Relaxed crystal structures

Mn2Ni3Sb2 (Immm), relaxed in r2SCAN:
{"group": "Immm", "cell": {"a": 4.128, "b": 4.079, "c": 12.918}, "sites": [["Ni", "2a", 0, 0, 0], ["Ni", "4i", 0, 0, 0.259], ["Mn", "4j", 0.5, 0, 0.1176], ["Sb", "4j", 0.5, 0, 0.3739]]}

Mn2Co3Si2 (Immm), relaxed in r2SCAN:
{"group": "Immm", "cell": {"a": 3.969, "b": 3.762, "c": 11.271}, "sites": [["Co", "2a", 0, 0, 0], ["Co", "4i", 0, 0, 0.2464], ["Mn", "4j", 0.5, 0, 0.1197], ["Si", "4j", 0.5, 0, 0.3752]]}
